Relaxed point defects in TbB2C2 (P4/mbm)

Each is one defect in a periodic cell, named by the atoms that it adds and removes. Nearby atoms may have rearranged, and its site needn't be the most stable one. Unless it was free, the lattice is the bulk crystal's, which may come from another functional.

One interstitial H atom (B8C8HTb4), relaxed in r2SCAN with the lattice free:
21
Lattice="-5.3318 0.0012 -3.6167 0.0012 -5.3318 3.6167 -5.3571 0.0266 3.6543" pbc="T T T"
B -3.391 -0.73 -1.752
H -4.632 -3.371 0.281
B -4.61 -3.394 1.597
B -7.288 -4.594 1.799
C -6.236 -3.506 1.816
B -6.079 -1.925 1.817
B -0.734 -1.939 1.805
C -9.824 -1.78 1.799
C -4.498 -1.767 1.816
C -1.811 -0.862 1.791
B -3.409 -0.715 1.799
B -1.941 -4.614 1.864
C -7.159 -0.844 1.908
C -3.527 -4.477 1.989
Tb -5.335 -5.314 3.611
Tb -8.004 -2.664 3.623
Tb -2.689 -2.669 3.611
Tb -5.339 0.001 3.623
C -3.547 -4.457 5.442
C -6.222 -3.511 5.416
B -4.623 -3.38 5.372
